Relaxed structures: Pd5Zn2Al

Films of Pd5Zn2Al with (100) faces were cut to different thicknesses. Each has the bulk's composition, and bare surfaces. Indices refer to the conventional cell of the ordered crystal (I4/mmm). On the tetragonal axes of the simpler crystal in which Al and Pd aren't told apart, (100) is of the type {110}. The in-plane lattice was held at the bulk's, and all atoms relaxed.

Pd5Zn2Al (I4/mmm), relaxed in PBEsol:
{"group": "I4/mmm", "cell": {"a": 4.016, "c": 13.886}, "sites": [["Al", "2b", 0, 0, 0.5], ["Pd", "2a", 0, 0, 0], ["Pd", "8g", 0, 0.5, 0.1311], ["Zn", "4e", 0, 0, 0.2488]]}

The (100) surface of Pd5Zn2Al (I4/mmm), 4.0 Å film, relaxed in r2SCAN:
16
Lattice="13.891 0 0 0 4.0477 0 0 0 15.0078" pbc="T T F"
Pd 6.946 2.024 6.109
Pd 4.825 0 6.356
Pd 9.066 0 6.356
Zn 3.302 2.024 6.382
Zn 10.589 2.024 6.382
Pd 1.668 0 6.777
Pd 12.223 0 6.777
Al 0 2.024 7.316
Al 6.946 0 7.692
Pd 5.278 2.024 8.23
Pd 8.613 2.024 8.23
Zn 3.643 0 8.626
Zn 10.248 0 8.626
Pd 2.12 2.024 8.651
Pd 11.771 2.024 8.651
Pd 0 0 8.899

The (100) surface of Pd5Zn2Al (I4/mmm), 4.0 Å film, relaxed in PBEsol:
16
Lattice="13.8852 0 0 0 4.0156 0 0 0 15.0078" pbc="T T F"
Pd 6.943 2.008 6.189
Pd 4.86 0 6.398
Pd 9.025 0 6.398
Zn 3.329 2.008 6.373
Zn 10.556 2.008 6.373
Pd 1.702 0 6.749
Pd 12.183 0 6.749
Al 0 2.008 7.23
Al 6.943 0 7.777
Pd 5.24 2.008 8.259
Pd 8.645 2.008 8.259
Zn 3.613 0 8.634
Zn 10.272 0 8.634
Pd 2.082 2.008 8.61
Pd 11.803 2.008 8.61
Pd 0 0 8.819

The (100) surface of Pd5Zn2Al (I4/mmm), 6.0 Å film, relaxed in r2SCAN:
24
Lattice="13.891 0 0 0 4.0477 0 0 0 17.0155" pbc="T T F"
Zn 3.488 2.024 6.316
Zn 10.403 2.024 6.316
Pd 1.777 0 6.481
Pd 12.114 0 6.481
Pd 5.049 0 6.577
Pd 8.842 0 6.577
Pd 6.946 2.024 6.733
Al 0 2.024 6.78
Pd 0 0 8.508
Zn 3.4 0 8.508
Al 6.946 0 8.508
Zn 10.491 0 8.508
Pd 1.903 2.024 8.508
Pd 4.931 2.024 8.508
Pd 8.96 2.024 8.508
Pd 11.988 2.024 8.508
Al 0 2.024 10.235
Pd 6.946 2.024 10.282
Pd 5.049 0 10.439
Pd 8.842 0 10.439
Pd 1.777 0 10.534
Pd 12.114 0 10.534
Zn 3.488 2.024 10.7
Zn 10.403 2.024 10.7

The (100) surface of Pd5Zn2Al (I4/mmm), 6.0 Å film, relaxed in PBEsol:
24
Lattice="13.8852 0 0 0 4.0156 0 0 0 17.0155" pbc="T T F"
Zn 3.49 2.008 6.33
Zn 10.396 2.008 6.33
Pd 1.783 0 6.505
Pd 12.102 0 6.505
Pd 5.064 0 6.592
Pd 8.821 0 6.592
Pd 6.943 2.008 6.75
Al 0 2.008 6.777
Pd 0 0 8.508
Zn 3.407 0 8.508
Al 6.943 0 8.508
Zn 10.479 0 8.508
Pd 1.897 2.008 8.508
Pd 4.935 2.008 8.508
Pd 8.95 2.008 8.508
Pd 11.988 2.008 8.508
Al 0 2.008 10.239
Pd 6.943 2.008 10.266
Pd 5.064 0 10.423
Pd 8.821 0 10.423
Pd 1.783 0 10.51
Pd 12.102 0 10.51
Zn 3.49 2.008 10.686
Zn 10.396 2.008 10.686

The (100) surface of Pd5Zn2Al (I4/mmm), 8.0 Å film, relaxed in r2SCAN:
32
Lattice="13.891 0 0 0 4.0477 0 0 0 19.0233" pbc="T T F"
Zn 3.382 2.024 6.37
Zn 10.509 2.024 6.37
Pd 1.655 0 6.521
Pd 5 0 6.508
Pd 8.891 0 6.508
Pd 12.236 0 6.521
Pd 6.946 2.024 6.601
Al 0 2.024 6.861
Al 6.946 0 8.321
Zn 3.391 0 8.44
Zn 10.5 0 8.44
Pd 4.989 2.024 8.439
Pd 8.902 2.024 8.439
Pd 1.847 2.024 8.575
Pd 12.044 2.024 8.575
Pd 0 0 8.704
Pd 6.946 2.024 10.319
Pd 5.098 0 10.448
Pd 8.793 0 10.448
Pd 1.957 0 10.584
Pd 11.934 0 10.584
Zn 3.555 2.024 10.583
Zn 10.336 2.024 10.583
Al 0 2.024 10.703
Al 6.946 0 12.162
Pd 0 0 12.422
Pd 1.945 2.024 12.515
Pd 5.291 2.024 12.503
Pd 8.6 2.024 12.503
Pd 11.946 2.024 12.515
Zn 3.564 0 12.654
Zn 10.327 0 12.654

The (100) surface of Pd5Zn2Al (I4/mmm), 8.0 Å film, relaxed in PBEsol:
32
Lattice="13.8852 0 0 0 4.0156 0 0 0 19.0233" pbc="T T F"
Zn 3.405 2.008 6.384
Zn 10.48 2.008 6.384
Pd 1.675 0 6.542
Pd 5.031 0 6.544
Pd 8.854 0 6.544
Pd 12.21 0 6.542
Pd 6.943 2.008 6.631
Al 0 2.008 6.851
Al 6.943 0 8.371
Zn 3.403 0 8.453
Zn 10.482 0 8.453
Pd 5.002 2.008 8.46
Pd 8.884 2.008 8.46
Pd 1.848 2.008 8.565
Pd 12.037 2.008 8.565
Pd 0 0 8.685
Pd 6.943 2.008 10.339
Pd 5.095 0 10.458
Pd 8.791 0 10.458
Pd 1.941 0 10.563
Pd 11.944 0 10.563
Zn 3.539 2.008 10.57
Zn 10.346 2.008 10.57
Al 0 2.008 10.652
Al 6.943 0 12.172
Pd 0 0 12.393
Pd 1.912 2.008 12.48
Pd 5.267 2.008 12.481
Pd 8.618 2.008 12.481
Pd 11.973 2.008 12.48
Zn 3.537 0 12.64
Zn 10.348 0 12.64

The (100) surface of Pd5Zn2Al (I4/mmm), 10.0 Å film, relaxed in r2SCAN:
40
Lattice="13.891 0 0 0 4.0477 0 0 0 21.031" pbc="T T F"
Zn 3.467 2.024 6.365
Zn 10.424 2.024 6.365
Pd 1.73 0 6.525
Pd 5.045 0 6.5
Pd 8.846 0 6.5
Pd 12.161 0 6.525
Pd 6.946 2.024 6.485
Al 0 2.024 6.834
Al 6.946 0 8.371
Zn 3.492 0 8.463
Zn 10.399 0 8.463
Pd 1.897 2.024 8.52
Pd 5.129 2.024 8.454
Pd 8.762 2.024 8.454
Pd 11.994 2.024 8.52
Pd 0 0 8.631
Pd 1.943 0 10.516
Pd 5.172 0 10.516
Pd 8.719 0 10.516
Pd 11.948 0 10.516
Al 0 2.024 10.516
Zn 3.593 2.024 10.516
Pd 6.946 2.024 10.516
Zn 10.298 2.024 10.516
Pd 0 0 12.4
Pd 1.897 2.024 12.511
Pd 11.994 2.024 12.511
Zn 3.492 0 12.568
Zn 10.399 0 12.568
Pd 5.129 2.024 12.577
Pd 8.762 2.024 12.577
Al 6.946 0 12.66
Al 0 2.024 14.197
Pd 1.73 0 14.506
Pd 5.045 0 14.531
Pd 8.846 0 14.531
Pd 12.161 0 14.506
Pd 6.946 2.024 14.546
Zn 3.467 2.024 14.666
Zn 10.424 2.024 14.666

The (100) surface of Pd5Zn2Al (I4/mmm), 10.0 Å film, relaxed in PBEsol:
40
Lattice="13.8852 0 0 0 4.0156 0 0 0 21.031" pbc="T T F"
Zn 3.477 2.008 6.386
Zn 10.408 2.008 6.386
Pd 1.748 0 6.545
Pd 5.065 0 6.548
Pd 8.82 0 6.548
Pd 12.137 0 6.545
Pd 6.943 2.008 6.553
Al 0 2.008 6.822
Al 6.943 0 8.427
Zn 3.48 0 8.484
Zn 10.405 0 8.484
Pd 1.882 2.008 8.525
Pd 5.11 2.008 8.481
Pd 8.775 2.008 8.481
Pd 12.003 2.008 8.525
Pd 0 0 8.61
Pd 1.904 0 10.516
Pd 5.16 0 10.516
Pd 8.725 0 10.516
Pd 11.981 0 10.516
Al 0 2.008 10.516
Zn 3.559 2.008 10.516
Pd 6.943 2.008 10.516
Zn 10.326 2.008 10.516
Pd 0 0 12.421
Zn 3.48 0 12.547
Zn 10.405 0 12.547
Pd 1.882 2.008 12.506
Pd 12.003 2.008 12.506
Al 6.943 0 12.604
Pd 5.11 2.008 12.55
Pd 8.775 2.008 12.55
Al 0 2.008 14.209
Pd 1.748 0 14.486
Pd 5.065 0 14.483
Pd 8.82 0 14.483
Pd 12.137 0 14.486
Pd 6.943 2.008 14.478
Zn 3.477 2.008 14.645
Zn 10.408 2.008 14.645
